Relaxed surfaces of BrC12As4N12F31 (P1)

Miller indices refer to the conventional cell with roughly a = 8.2 Å, b = 8.5 Å, c = 13.6 Å, alpha = 70.8°, beta = 109.5°, gamma = 102.6°. A slab's termination, or an adsorbate's site, needn't be the most stable one. Unless it was free, the lattice is the bulk crystal's, which may come from another functional.

A (001) slab (4 As, 1 Br, 12 C, 31 F and 12 N atoms), relaxed in r2SCAN+rVV10 with the first 19 atoms held:
60
Lattice="7.9323 0 0 -1.7454 8.0581 0 0 0 24.5326" pbc="T T F"
C 2.82 2.79 10.658
F 6.846 2.972 10.719
C 2.79 4.977 10.797
F 5.527 5.087 10.896
F -1.262 7.449 10.948
F 0.048 5.181 11.017
F 2.775 1.635 11.253
N 2.743 3.845 11.444
F 2.726 6.063 11.484
N 6.281 0.861 12.983
F 0.452 1.568 12.98
F 4.187 0.136 13.137
F 6.615 4.144 13.54
F 4.467 5.543 13.481
F -1.267 6.601 13.501
C 7.329 1.255 13.652
F 1.011 5.407 13.68
C 5.248 0.564 13.75
As 5.865 5.411 14.46
F -0.983 5.439 6.948
N -0.973 7.653 7.023
F 0.775 1.802 7.24
F 1.75 6.291 7.417
F 3.047 4.004 7.517
F 4.199 6.364 7.55
F 4.651 0.432 7.719
C -1.021 6.514 7.656
C 0.718 0.643 7.82
As 2.898 6.983 8.501
F 5.687 3.984 8.748
C 2.96 3.944 8.801
F 0.194 4.071 8.875
N -1.11 6.357 8.992
N 0.607 0.657 9.136
N 2.937 2.76 9.345
N 2.891 5.118 9.461
F 1.596 7.413 9.554
C -1.171 7.524 9.665
F 4.037 7.474 9.7
As 6.829 4.484 9.94
F 1.571 2.98 14.881
C 0.997 5.641 14.947
F 1.99 0.573 14.968
N 7.415 1.359 14.995
N 5.163 0.647 15.062
N 2.131 5.965 15.504
F 5.379 6.696 15.537
C 6.27 1.037 15.628
N -0.19 5.535 15.575
Br 4.899 3.853 15.891
As 1.274 1.729 16.03
C 2.037 6.181 16.801
F 6.277 1.111 16.916
F 2.723 2.019 16.882
C -0.11 5.761 16.897
F 0.367 2.856 16.975
F 0.816 0.443 17.076
F 3.132 6.536 17.404
F -1.206 5.649 17.572
N 0.967 6.074 17.564

A (001) slab (4 As, 1 Br, 12 C, 31 F and 12 N atoms), relaxed in r2SCAN+rVV10 with the first 20 atoms held:
60
Lattice="7.9323 0 0 -1.7454 8.0581 0 0 0 24.493" pbc="T T F"
Br 4.904 3.87 9.877
As 1.277 1.721 9.997
F 2.733 1.991 10.842
C 2.034 6.247 10.754
F 6.277 1.125 10.884
F 0.382 2.849 10.948
C -0.096 5.76 10.87
F 0.811 0.428 11.033
F 3.12 6.655 11.342
N 0.975 6.116 11.527
F -1.183 5.611 11.552
F 4.33 0.864 13.009
N 4.395 3.078 13.089
F 4.449 5.284 13.308
F 7.066 1.701 13.476
F 1.587 1.797 13.601
F -1.304 7.492 13.578
C 4.311 1.938 13.718
F 0.269 3.912 13.758
C 4.352 4.126 13.888
N 6.295 0.867 6.952
F 0.47 1.555 6.959
F 4.199 0.147 7.094
F 4.474 5.503 7.414
F -1.269 6.582 7.448
F 6.629 4.127 7.514
C 7.343 1.25 7.626
F 1.016 5.41 7.649
C 5.257 0.57 7.713
As 5.86 5.399 8.411
F 1.988 0.565 8.93
F 1.582 2.978 8.856
C 1 5.656 8.914
N 5.168 0.658 9.025
N 7.422 1.36 8.968
N -0.181 5.533 9.548
N 2.131 6.01 9.462
F 5.377 6.696 9.477
C 6.273 1.045 9.596
As 0.283 2.407 14.549
F 1.323 7.482 14.802
C -1.39 7.43 14.861
F 3.764 7.555 14.922
N 4.213 1.783 15.053
N 4.219 4.14 15.2
N 6.514 6.245 15.404
N 0.291 0.547 15.522
F 6.918 2.83 15.609
F 1.425 2.919 15.738
C 4.165 2.949 15.727
As 2.472 7.965 15.993
C 6.405 6.272 16.718
F 2.479 6.45 16.761
C 0.202 0.403 16.859
F 2.924 0.513 16.964
F 4.067 2.875 17.009
F 5.373 0.593 17.073
F 6.354 5.119 17.311
N 6.343 7.33 17.504
F 0.162 1.486 17.555

A (012) slab (8 As, 2 Br, 24 C, 62 F and 24 N atoms), relaxed in r2SCAN+rVV10 with the first 47 atoms held:
120
Lattice="7.9323 0 0 0.8659 17.4854 0 0 0 26.6317" pbc="T T F"
C 1.044 4.149 11.116
F 1.104 15.572 11.071
N 1.84 11.961 11.216
N 4.282 15.563 11.209
F 3.782 4.16 11.264
F 1.135 8.827 11.304
F 6.235 4.144 11.415
C 5.218 8.891 11.546
F 3.986 12.478 11.455
N 6.535 16.122 11.649
F 7.779 6.771 11.893
F 5.315 10.129 11.928
C 5.389 15.454 11.887
F 2.285 6.734 12.049
C 5.026 6.77 12.061
F 0.981 4.459 12.363
F 4.869 1.651 12.521
N 5.082 7.995 12.504
F 7.864 14.015 12.498
As 8.329 15.666 12.643
F 8.632 17.363 12.685
F 4.925 5.831 12.934
F 5.397 14.622 12.872
F 2.721 2.702 13.446
F 1.853 15.276 13.44
F 7.198 2.466 13.496
F 7.495 11.537 13.649
Br 4.024 17.301 14.043
As 4.119 1.93 14.062
N 7.382 9.373 14.106
F 7.434 15.823 14.11
F 4.92 3.452 14.192
F 3.451 12.964 14.227
C 7.407 10.605 14.533
F 2.198 10.671 14.519
C 7.187 1.77 14.58
F 7.217 7.241 14.706
F 4.635 10.647 14.672
N 6.006 1.243 14.953
F 0.696 4.855 15.031
C 7.262 8.486 15.075
F 6.186 13.246 15.143
N 0.385 1.649 15.221
F 3.355 8.576 15.245
F 0.707 13.229 15.3
N 2.79 5.486 15.421
C 3.432 13.25 15.482
F 7.528 13.483 6.931
F 5.274 14.314 7.803
F 1.87 14.206 7.972
F 1.301 5.721 8.075
Br 5.966 11.392 8.24
As 6.69 13.596 8.429
N 1.181 3.558 8.532
F 5.191 7.146 8.655
F 7.418 15.14 8.702
C 1.21 4.788 8.959
F 3.938 4.854 8.955
C 1.859 13.479 9.038
F 1.03 1.425 9.128
F 6.377 4.83 9.1
N 0.683 12.934 9.391
C 1.072 2.669 9.5
F 3.313 16.512 9.452
F 7.935 7.437 9.571
F 5.105 2.758 9.668
F 2.451 7.415 9.727
N 2.994 13.338 9.667
C 5.175 7.428 9.911
N 5.394 17.166 9.865
F 6.148 13.658 10.089
As 5.083 4.384 10.157
N 1.146 5.178 10.248
N 5.251 8.687 10.243
C 4.368 16.408 10.201
F 6.633 0.187 10.346
C 0.768 12.174 10.495
C 6.445 16.981 10.613
N 1 2.885 10.799
N 5.078 6.394 10.766
As 1.147 7.187 10.838
C 2.899 12.599 10.755
F 7.614 11.583 10.873
F 3.629 2.135 15.727
As 3.339 10.208 15.726
C 1.744 4.777 15.799
F 4.919 5.935 15.85
N 7.34 10.996 15.821
N 3.512 14.505 15.819
C 6.085 0.518 16.083
C 3.843 5.297 16.171
C 0.285 0.947 16.332
N 3.333 12.211 16.336
N 7.198 8.705 16.373
As 7.335 13.011 16.407
F 5.862 17.435 16.484
F 6.378 3.783 16.622
C 7.247 9.969 16.69
N 7.154 0.33 16.808
F 2.037 9.968 16.835
N 1.632 4.011 16.866
F 7.313 14.644 16.879
F 1.369 0.846 17.043
F 4.488 9.955 16.986
C 3.472 14.706 17.123
N 3.913 4.506 17.255
C 2.742 3.91 17.548
F 6.038 12.582 17.465
F 3.567 15.94 17.511
C 3.286 12.583 17.632
F 8.48 12.556 17.614
F 7.21 10.269 17.94
F 5.183 2.365 18.146
N 3.345 13.806 18.078
As 5.774 3.984 18.235
F 6.148 5.655 18.155
F 3.181 11.64 18.502
F 2.718 3.169 18.602
F 7.236 3.537 18.97
F 4.918 4.234 19.693

A (011) slab (8 As, 2 Br, 24 C, 62 F and 24 N atoms), relaxed in r2SCAN+rVV10 with the first 48 atoms held:
120
Lattice="7.9323 0 0 2.6113 12.9261 0 0 0 29.0319" pbc="T T F"
As 1.148 0.352 11.708
N 5.261 1.956 11.818
F 3.592 10.154 11.908
F 1.877 7.868 12.071
F 5.333 8.103 12.128
As 6.73 7.14 12.351
F 10.39 12.443 12.481
F 4.897 12.342 12.606
C 7.637 12.371 12.632
C 1.866 6.773 12.75
F 1.135 1.626 12.835
N 8.617 6.136 12.859
F 7.536 11.146 13.015
C 5.218 1.58 13.081
F 7.531 8.458 13.125
N 2.996 6.387 13.275
C 8.702 4.981 13.541
N 5.082 0.359 13.559
F 7.615 4.29 13.643
F 6.254 6.589 13.94
F 5.315 2.532 13.959
C 2.9 5.262 13.956
N 1.84 4.493 14.107
F 3.986 4.856 14.545
F 3.307 9.362 14.487
C 4.369 8.94 15.103
N 5.401 9.763 15.11
F 9.828 11.655 15.221
F 9.036 7.813 15.532
N 7.382 0.912 15.599
N 4.282 7.746 15.653
C 6.449 9.276 15.715
F 7.504 10.015 15.77
F 7.495 3.061 16.12
F 7.864 5.793 16.149
C 9.873 12.62 16.091
C 5.389 7.355 16.218
N 6.535 8.06 16.291
F 5.967 12.627 16.283
C 7.407 1.839 16.515
F 2.198 1.904 16.531
F 4.635 1.817 16.659
F 5.397 6.179 16.748
As 8.329 7.22 16.991
F 3.451 4.099 17.256
As 3.338 0.964 17.42
N 9.796 12.258 17.356
F 1.853 6.525 17.543
F 5.052 6.457 6.805
C 6.084 6.047 7.475
N 7.049 6.931 7.649
F 3.654 8.792 7.69
N 6.047 4.795 7.89
F 2.824 5.131 8.063
N 3.795 10.977 8.062
C 8.091 6.447 8.27
F 9.097 7.233 8.446
F 1.732 3.008 8.482
C 7.127 4.431 8.527
F 1.295 0.202 8.574
C 3.691 9.76 8.559
N 8.225 5.186 8.721
F 7.721 9.798 8.741
F 7.156 3.232 9
C 3.821 11.908 8.975
F 6.546 11.986 9.005
F 8.988 11.91 9.12
As 2.135 4.369 9.442
F 5.193 1.252 9.719
N 3.618 9.4 9.824
As 7.697 11.053 9.89
F 3.598 3.698 9.991
F 2.337 5.839 10.324
N 3.758 11.709 10.306
F 7.93 1.102 10.665
C 3.658 10.41 10.651
F 2.45 1.021 10.795
F 1.203 3.766 10.76
F 7.482 7.564 10.843
F 6.402 10.356 10.787
F 8.856 10.289 10.912
C 5.177 0.967 10.974
N 7.688 12.59 11.301
Br 5.791 5.243 11.38
N 7.336 1.637 17.845
F 8.636 8.732 17.756
C 7.232 0.336 18.188
F 6.173 3.952 18.191
F 2.036 0.283 18.319
F 8.626 3.887 18.329
F 7.434 6.729 18.38
F 5.755 10.308 18.379
F 4.491 0.204 18.45
C 3.429 3.815 18.511
N 3.329 2.512 18.835
Br 4.079 8.035 19.076
As 7.326 3.206 19.234
F 7.172 0.079 19.445
N 3.508 4.806 19.355
F 8.129 10.668 19.582
F 3.611 10.948 19.608
As 4.994 10.007 19.92
F 6.031 2.367 20.012
F 0.541 2.283 20.132
C 3.28 2.291 20.165
C 8.119 9.602 20.305
F 7.298 4.482 20.36
N 6.939 8.975 20.449
F 3.172 1.069 20.546
C 3.468 4.426 20.617
F 5.852 11.336 20.584
N 9.255 9.242 20.847
N 3.339 3.206 21.094
C 7.029 7.851 21.172
F 5.935 7.18 21.341
F 3.565 5.376 21.499
F 4.558 9.547 21.533
C 9.166 8.135 21.555
N 8.104 7.372 21.741
F 2.321 7.749 22.154

A (10-2) slab (8 As, 2 Br, 24 C, 62 F and 24 N atoms), relaxed in r2SCAN+rVV10 with the first 44 atoms held:
120
Lattice="8.245 0 0 0.9686 17.0231 0 0 0 26.5432" pbc="T T F"
N 7.757 11.414 10.874
F 2.65 12.528 11.208
C 7.92 12.669 11.19
F 6.964 0.338 11.349
N 2.075 6.815 11.403
C 3.027 0.429 11.566
N 4.39 7.218 11.644
F 5.04 12.902 11.639
F 3.195 1.655 11.967
C 3.228 6.623 11.98
F 6.699 15.272 11.964
F 0.895 15.302 12.097
C 3.635 15.345 12.054
F 8.002 12.964 12.442
F 5.764 5.147 12.458
F 3.802 10.043 12.456
N 3.742 16.565 12.507
As 6.211 6.805 12.605
F 6.467 8.511 12.632
F 3.391 14.418 12.915
F 3.271 5.782 12.954
F 1.455 10.51 13.177
F 7.684 6.458 13.381
F 5.368 2.677 13.649
F 5.868 11.218 13.568
Br 0.097 1.426 13.818
F 2.689 8.463 13.915
As 2.936 10.17 13.941
N 5.145 0.524 14.109
F 5.338 6.938 14.088
F 3.374 11.831 14.088
F 1.407 4.146 14.181
C 5.292 1.746 14.538
C 5.92 10.389 14.551
F 5.813 15.432 14.709
F 2.761 1.919 14.84
N 4.769 9.771 14.885
N 7.073 10.232 15.14
C 6.006 16.662 15.078
F 4.165 4.377 15.151
F 6.621 4.382 15.277
F 7.576 13.346 15.281
C 1.322 4.43 15.438
F 2.792 16.675 15.474
F 5.453 4.595 6.947
F 3.085 5.055 7.68
F 7.539 5.772 8.069
F 7.974 14.242 8.14
Br 2.723 12.997 8.311
F 4.351 3.006 8.418
As 4.575 4.703 8.411
F 5.024 6.364 8.577
N 7.757 12.089 8.603
F 4.074 15.714 8.675
C 7.909 13.311 9.03
C 7.591 4.943 9.054
F 7.503 9.971 9.206
F 5.393 13.503 9.326
N 6.448 4.309 9.377
N 0.502 4.792 9.643
C 7.676 11.203 9.574
F 6.815 15.957 9.646
F 1.009 7.893 9.781
F 1.022 15.949 9.769
F 4.475 11.24 9.938
C 3.978 15.995 9.931
F 3.932 4.786 10.021
N 3.175 8.338 9.957
F 5.347 8.678 10.241
As 4.043 12.87 10.233
N 3.121 0.229 10.267
N 7.998 13.697 10.319
C 6.58 3.471 10.419
C 2.128 7.673 10.403
C 4.273 8.074 10.61
C 0.463 3.953 10.66
F 5.528 2.817 10.775
N 3.767 14.964 10.768
As 7.976 15.716 10.895
F 6.904 6.721 11.023
N 7.677 3.254 11.094
F 1.575 3.784 11.308
F 2.255 10.247 15.527
N 1.499 13.779 15.452
As 1.402 1.294 15.738
F 3.674 14.109 15.736
N 5.354 2.132 15.825
N 1.437 5.686 15.775
C 4.899 8.924 15.927
C 8.693 13.125 15.906
C 2.596 13.515 16.113
C 7.027 9.397 16.161
N 1.122 3.397 16.276
F 3.844 8.277 16.279
As 5.331 4.163 16.403
N 6.083 16.872 16.379
F 5.217 12.139 16.531
N 5.995 8.708 16.6
F 8.251 0.953 16.714
C 5.267 1.106 16.694
F 8.14 9.23 16.81
F 5.3 5.795 16.87
N 8.634 12.283 16.919
F 2.395 1.325 17.147
C 1.342 5.885 17.076
N 2.705 12.68 17.161
F 4.049 3.715 17.469
F 1.506 7.109 17.478
C 1.544 12.089 17.497
F 6.497 3.721 17.594
C 0.993 3.776 17.563
F 5.343 1.4 17.945
N 1.097 4.995 18.017
F 4.077 10.6 17.981
As 4.567 12.251 18.137
F 4.829 13.943 18.111
F 0.751 2.847 18.422
F 1.576 11.258 18.481
F 6.044 11.87 18.875
F 3.686 12.394 19.595

A (010) slab (8 As, 2 Br, 24 C, 62 F and 24 N atoms), relaxed in r2SCAN+rVV10 with the first 60 atoms held:
120
Lattice="7.9323 0 0 -3.5755 12.5815 0 0 0 30.6537" pbc="T T F"
F 1.621 5.219 11.796
F -1.899 7.238 11.925
N 1.5 3.002 12.113
F -1.123 4.392 12.529
F 4.356 4.539 12.471
F 1.349 0.821 12.621
C 1.602 4.24 12.632
F 3.567 7.189 12.636
F -0.726 9.225 12.64
N 2.452 9.099 12.697
F 1.477 11.092 12.731
As 5.504 3.311 12.852
C 3.559 8.448 12.915
C 1.45 2.031 13.048
F 6.642 2.024 13.01
F 4.203 2.179 12.971
C 2.539 10.385 12.972
N 4.705 8.969 13.396
F 0.023 6.989 13.479
As -1.433 7.877 13.454
N 3.571 11.04 13.471
C 4.619 10.287 13.664
N 1.685 4.529 13.901
F -2.258 10.847 14.15
N 1.507 2.207 14.339
F 5.604 6.65 14.274
F 5.491 3.656 14.518
C 1.642 3.471 14.687
F 0.066 12.488 14.693
F -1.13 8.628 14.976
Br 2.194 7.396 15.552
C 3.686 0.158 15.967
F 1.739 3.708 15.961
F 7.712 0.049 16.125
N 3.807 1.428 16.303
F 3.905 9.596 16.471
F 4.04 5.305 16.761
N 0.033 11.692 16.764
C 5.126 5.92 17.093
N 5.042 7.252 17.239
N 6.197 5.189 17.253
As 3.155 8.361 17.434
C -1.71 7.828 17.533
C 3.831 1.622 17.592
F 6.555 1.664 17.644
C -0.675 5.896 17.593
F -1.698 9.111 17.646
F 1.059 1.518 17.694
N -0.579 7.204 17.722
As 7.694 0.379 17.793
F 0.411 5.218 17.822
F 1.757 9.265 17.831
F 3.919 2.837 18.008
C 0.08 12 18.031
F 2.818 11.875 18.109
F -2.661 11.733 18.165
F 2.678 6.968 18.375
N 3.761 0.663 18.537
F 3.955 8.952 18.842
F 0.017 11.04 18.884
F 5.388 2.105 6.959
Br 4.192 9.74 7.556
C 5.43 2.362 8.232
F 1.547 2.3 8.392
N 5.537 3.635 8.56
F -2.18 11.838 8.828
N 5.36 1.318 9.034
F 5.742 7.499 9.043
C -1.092 8.093 9.373
N -0.024 7.347 9.48
N -1.158 9.422 9.549
As 4.883 10.584 9.624
C 5.564 3.835 9.848
C 1.057 8.033 9.801
F 0.362 3.891 9.912
F 2.149 7.342 9.94
C 0.03 9.971 9.863
F 3.458 11.483 9.904
F 2.803 3.768 9.963
N 1.164 9.335 9.986
As 1.515 2.616 10.062
F 0.049 11.247 10.05
C 5.408 1.634 10.299
F 5.645 5.052 10.259
F 2.677 1.397 10.432
F 0.222 1.517 10.362
F 4.291 9.165 10.447
N 5.506 2.882 10.797
F -2.372 11.085 11.133
F 5.355 0.676 11.156
F -0.081 3.001 19.515
F 4.255 4.967 19.657
N 7.695 0.789 19.85
F 2.621 2.302 20.221
F 5.483 6.956 20.198
F 5.07 2.148 20.274
C -0.122 2.032 20.362
F 3.961 11.196 20.369
As 3.765 1.071 20.599
F 1.814 4.941 20.633
N 0.729 6.87 20.633
F -0.221 8.878 20.611
F 1.325 12.361 20.737
F -1.115 12.521 20.709
C 1.846 6.217 20.807
C 0.851 8.172 20.81
C 4.06 12.408 20.791
F 6.317 4.761 21.061
As 4.862 5.633 21.13
N 3.032 6.752 21.154
N 1.928 8.841 21.178
C 2.981 8.084 21.329
N -0.046 2.33 21.628
F 4.075 8.66 21.7
F 4.013 4.454 22.035
N 7.678 0.012 22.081
F 3.753 1.394 22.265
C -0.119 1.28 22.421
F 5.259 6.469 22.573
F -0.048 1.521 23.695

A (10-1) slab (8 As, 2 Br, 24 C, 62 F and 24 N atoms), relaxed in r2SCAN+rVV10 with the first 44 atoms held:
120
Lattice="8.245 0 0 2.6479 12.8089 0 0 0 28.1359" pbc="T T F"
As 5.329 2.413 11.324
F 8.002 12.07 11.539
As 2.936 8.902 11.691
F 5.868 10.009 11.805
F 4.051 1.55 12.099
F 6.492 1.52 12.232
C 0.987 1.577 12.213
C 5.92 8.838 12.337
F 5.285 3.701 12.442
N 4.769 8.136 12.373
F 3.374 10.338 12.538
F 0.743 0.37 12.592
C 1.348 3.689 12.678
N 7.073 8.442 12.801
C 4.9 6.921 12.938
F 3.845 6.183 12.975
N 1.094 2.483 13.146
F 2.26 8.285 13.159
C 7.029 7.248 13.356
N 5.996 6.434 13.45
F 1.516 4.624 13.566
F 8.14 6.813 13.869
F 7.576 11.194 14.267
F 3.165 0.515 14.647
N 9.743 11.519 14.616
C 8.695 10.728 14.736
F 5.225 9.605 14.893
N 3.465 2.682 15.014
F 3.669 11.706 15.03
Br 6.662 3.622 15.139
C 2.595 11.003 15.099
N 8.641 9.525 15.275
C 3.358 1.466 15.509
F 3.689 4.824 15.525
F 4.084 7.565 15.511
C 9.794 9.104 15.714
N 2.711 9.785 15.666
F 8.389 1.307 15.872
C 3.612 3.601 15.927
F 9.837 7.926 16.231
F 1.082 3.628 16.274
As 4.532 8.999 16.357
F 7.973 5.921 16.636
As 7.965 2.674 16.812
F 9.316 8.562 6.908
N 3.222 8.923 7.313
F 7.554 10.718 7.34
C 2.183 8.115 7.41
F 6.966 7.038 7.618
N 5.097 0.09 7.696
Br 8.287 1.12 7.815
C 4.316 8.418 7.818
F 5.382 9.138 7.758
N 2.137 6.909 7.941
F 5.28 2.239 8.191
F 5.85 4.984 8.245
C 7.694 11.683 8.2
C 3.287 6.511 8.416
N 4.442 7.201 8.375
F 4.444 11.635 8.491
C 5.236 1.019 8.602
F 2.724 1.128 8.92
F 3.332 5.343 8.954
As 6.31 6.412 9.075
F 1.392 3.374 9.32
As 1.379 0.165 9.478
N 7.777 11.323 9.466
F 7.778 5.791 9.654
F 6.522 7.953 9.83
N 5.333 0.822 9.931
F 2.643 12.233 10.211
F 4.162 3.152 10.299
F 3.802 9.431 10.294
C 7.918 12.331 10.282
F 6.618 3.085 10.396
F 5.415 5.91 10.466
C 1.315 3.086 10.575
F 5.042 12.378 10.737
N 1.111 1.792 10.886
F 2.692 7.374 10.928
F 9.702 9.538 11.145
N 1.442 4.071 11.42
N 3.424 1.096 16.773
F 6.007 8.351 16.9
F 4.788 10.527 17.115
N 3.677 3.394 17.256
F 6.567 1.966 17.555
C 3.586 2.093 17.599
F 2.509 5.725 17.646
F 10.315 11.954 17.586
F 4.964 5.648 17.712
F 3.662 8.48 17.752
C 7.877 5.642 17.894
F 0.716 2.11 18.1
N 7.692 4.35 18.211
F 9.239 9.896 18.224
F 7.95 12.036 18.392
As 3.684 4.97 18.653
N 7.968 6.639 18.732
F 3.66 1.819 18.855
As 9.427 11.441 18.978
F 4.142 12.559 19.09
F 2.407 4.119 19.444
F 4.855 4.046 19.519
C 7.563 4.142 19.535
N 3.057 10.689 19.686
C 4.195 11.41 19.667
F 7.213 0.07 19.802
F 3.693 6.238 19.786
F 7.346 2.932 19.917
C 7.862 6.266 19.992
N 5.336 11.059 20.197
F 2.161 8.721 20.281
C 3.2 9.483 20.266
F 8.778 10.805 20.433
N 7.644 5.056 20.466
N 4.286 9.028 20.831
C 5.301 9.871 20.768
F 7.982 7.211 20.878
F 6.395 9.483 21.349

A (01-1) slab (8 As, 2 Br, 24 C, 62 F and 24 N atoms), relaxed in r2SCAN+rVV10 with the first 52 atoms held:
120
Lattice="7.9323 0 0 -1.8301 16.7145 0 0 0 28.4413" pbc="T T F"
N 3.246 2.554 11.926
C 0.685 8.397 11.862
F 3.902 7.437 12.183
F 0.455 1.271 12.268
C 3.196 1.26 12.305
F 5.948 1.427 12.305
C 2.815 8.144 12.295
N 0.6 9.511 12.609
As 7.25 2.485 12.724
F 3.366 4.666 12.672
F 3.557 15.33 12.778
F 0.622 3.593 12.938
C 3.347 3.411 12.96
F 6.101 3.75 12.955
N 2.912 9.244 13.015
F -0.536 11.943 13.014
C 1.781 9.885 13.136
As 6.646 10.403 13.295
N 3.252 0.819 13.53
F 6.169 8.732 13.484
F -0.153 6.396 13.722
F 1.792 10.97 13.831
C 3.602 14.963 14.024
F 5.248 11.02 14.067
F -0.305 14.793 14.114
N 3.431 3.079 14.218
N 3.524 13.665 14.245
F 5.313 6.023 14.329
C 3.388 1.778 14.425
F 7.237 2.02 14.36
F -0.486 10.275 14.818
N 3.722 15.933 14.91
F 1.768 5.455 14.983
C 5.305 7.009 15.16
N 4.197 7.687 15.268
F 1.019 7.825 15.276
As 0.312 6.253 15.372
F 7.35 4.786 15.531
F 0.829 13.052 15.506
F 6.309 13.204 15.522
C 3.571 13.351 15.51
F 3.485 1.397 15.663
As -0.323 14.313 15.744
N 6.45 7.248 15.827
F 3.508 12.105 15.822
C 4.284 8.699 16.107
C 3.747 15.507 16.142
F 3.222 9.437 16.222
F 0.974 15.368 16.185
F -1.462 15.521 16.208
N 3.676 14.22 16.536
C 6.365 8.292 16.675
F 7.17 4.226 6.96
F 1.65 12.122 7.888
C 7.202 3.848 8.201
F 3.284 3.645 8.3
F -0.873 11.787 8.309
N 7.158 2.545 8.41
N 7.275 4.811 9.098
F 3.485 11.019 9.177
C -0.898 12.717 9.202
N 5.943 13.428 9.288
F 1.078 10.402 9.542
As 2.037 11.837 9.531
F 2.756 13.393 9.631
F 4.429 1.913 9.688
F 1.979 2.027 9.679
C 7.189 2.224 9.672
As 3.26 3.16 9.929
F 7.158 0.968 9.965
N 0.21 12.869 9.952
C 7.298 4.374 10.327
C 5.982 14.326 10.254
F 4.54 4.233 10.372
F 2.093 4.344 10.384
F 4.925 15.065 10.387
N 7.254 3.08 10.707
C 0.085 13.817 10.901
N -0.965 14.569 11.099
Br 5.691 10.475 11.166
F 2.217 11.666 11.24
F -0.568 5.249 11.266
F -0.403 8.011 11.282
F 3.098 0.382 11.365
N 1.755 7.677 11.663
F 1.105 14.007 11.665
N 5.317 9.049 16.851
Br 3.997 4.815 17.101
F 0.619 6.215 17.067
F 3.832 16.394 17.072
F -0.45 11.55 17.217
F -0.513 8.565 17.363
F 5.781 2.39 17.456
N 0.031 2.11 17.718
N -0.332 13.723 17.76
C 6.899 2.842 17.93
F 2.209 1.927 18.118
F 4.815 12.437 18.087
F 2.37 12.566 18.117
C -0.383 12.433 18.151
C 1.12 2.626 18.259
As 3.66 13.632 18.546
F -0.226 15.844 18.49
N 6.84 4.001 18.596
F 5.715 6.477 18.756
C -0.263 14.59 18.789
F 4.95 14.757 18.774
F 2.503 14.89 18.777
N 1.237 3.755 18.927
C 0.107 4.405 19.049
As 4.9 5.015 19.252
N -0.367 12.006 19.382
F 4.423 3.394 19.623
F 0.146 5.53 19.675
F 3.538 5.796 19.902
N -0.236 14.275 20.054
F 3.645 13.159 20.177
C -0.288 12.975 20.273
F 5.755 5.064 20.734
F -0.261 12.606 21.516

A (100) slab (8 As, 2 Br, 24 C, 62 F and 24 N atoms), relaxed in r2SCAN+rVV10 with the first 60 atoms held:
120
Lattice="8.245 0 0 4.3271 12.5918 0 0 0 30.2949" pbc="T T F"
F 4.055 11.655 11.71
F 4.084 1.055 11.75
N 3.764 9.462 12.074
F 5.225 3.074 12.432
F 9.269 10.811 12.448
F 6.813 10.918 12.383
F 1.592 0.93 12.546
F 3.391 7.32 12.636
C 3.97 10.693 12.569
N 8.641 2.787 12.697
C 1.549 2.189 12.81
F 7.576 4.731 12.847
As 7.977 9.719 12.793
F 6.699 8.566 12.922
C 8.695 4.079 12.957
C 3.635 8.523 13.03
F 9.14 8.464 13.012
N 2.711 2.772 13.166
F 6.005 0.884 13.344
As 4.532 1.731 13.272
N 9.743 4.793 13.319
C 2.595 4.092 13.412
F 3.669 4.704 13.765
N 4.092 11.011 13.83
F 3.659 0.499 14.107
N 3.742 8.718 14.315
F 5.813 6.243 14.393
F 7.933 10.117 14.45
C 3.996 9.971 14.635
F 4.788 2.535 14.776
F 1.01 1.39 15.357
C 6.006 6.516 15.648
F 2.792 6.176 15.851
F 4.164 10.215 15.902
F 2.122 3.432 16.031
N 6.113 7.794 15.952
F 6.493 11.828 16.326
N 6.078 5.48 16.463
Br 9.31 8.486 16.599
C 7.548 12.45 16.725
F 8.021 3.027 16.789
As 1.256 2.195 16.862
N 8.643 11.756 16.859
N 3.09 1.176 16.971
C 6.26 8.011 17.228
C 4.241 1.768 17.35
C 9.677 12.473 17.255
As 2.368 6.742 17.41
F 10.788 11.821 17.42
N 5.393 1.176 17.498
F 3.73 7.831 17.526
F 4.189 3.03 17.598
F 9.216 5.729 17.599
F 6.337 9.24 17.612
F 0.581 0.84 17.697
C 6.241 5.813 17.713
F 3.361 5.533 18.135
N 6.328 7.071 18.191
F 1.695 2.872 18.386
F 6.323 4.861 18.579
F 7.503 8.251 6.977
F 2.69 3.611 7.944
C 7.674 8.567 8.224
F 4.483 8.412 8.394
N 7.758 9.855 8.49
F 3.84 5.625 8.648
F 3.829 1.419 8.88
N 7.748 7.558 9.072
Br 10.97 10.685 9.179
C 4.896 2.029 9.273
N 5.991 1.321 9.351
As 2.93 4.414 9.44
F 9.702 5.256 9.397
N 4.781 3.338 9.547
C 7.04 2.015 9.756
C 7.904 10.112 9.761
F 8.151 1.354 9.864
C 5.938 3.902 9.946
As 4.047 8.934 9.965
N 7.091 3.299 10.052
F 10.903 7.912 10.139
F 5.395 10.038 10.092
F 7.961 11.352 10.112
F 5.899 5.153 10.245
F 2.255 3.048 10.267
C 7.913 7.929 10.31
F 5.049 7.721 10.67
N 7.995 9.202 10.749
F 3.387 5.044 10.98
F 8 7.002 11.201
F 10.65 9.489 19.137
F 6.722 11.526 19.163
N 10.334 7.302 19.517
F 3.543 0.929 19.857
F 7.606 8.634 19.88
F 5.152 8.736 19.866
C 10.52 8.541 20.005
F 4.235 11.409 19.97
N 6.967 0.678 20.147
F 9.984 5.162 20.09
C 8.12 0.073 20.251
F 5.912 2.625 20.324
As 6.326 7.538 20.255
C 7.025 1.966 20.429
F 7.495 6.279 20.414
F 5.049 6.383 20.388
C 10.183 6.374 20.479
N 1.036 0.639 20.631
F 8.693 11.312 20.69
As 7.216 12.151 20.697
N 8.078 2.664 20.814
C 0.926 1.953 20.893
F 1.999 2.558 21.274
N 10.578 8.876 21.264
F 6.335 10.93 21.504
N 10.225 6.587 21.767
F 6.332 7.901 21.912
C 10.431 7.851 22.081
F 3.167 0.357 22.188
F 10.494 8.12 23.351
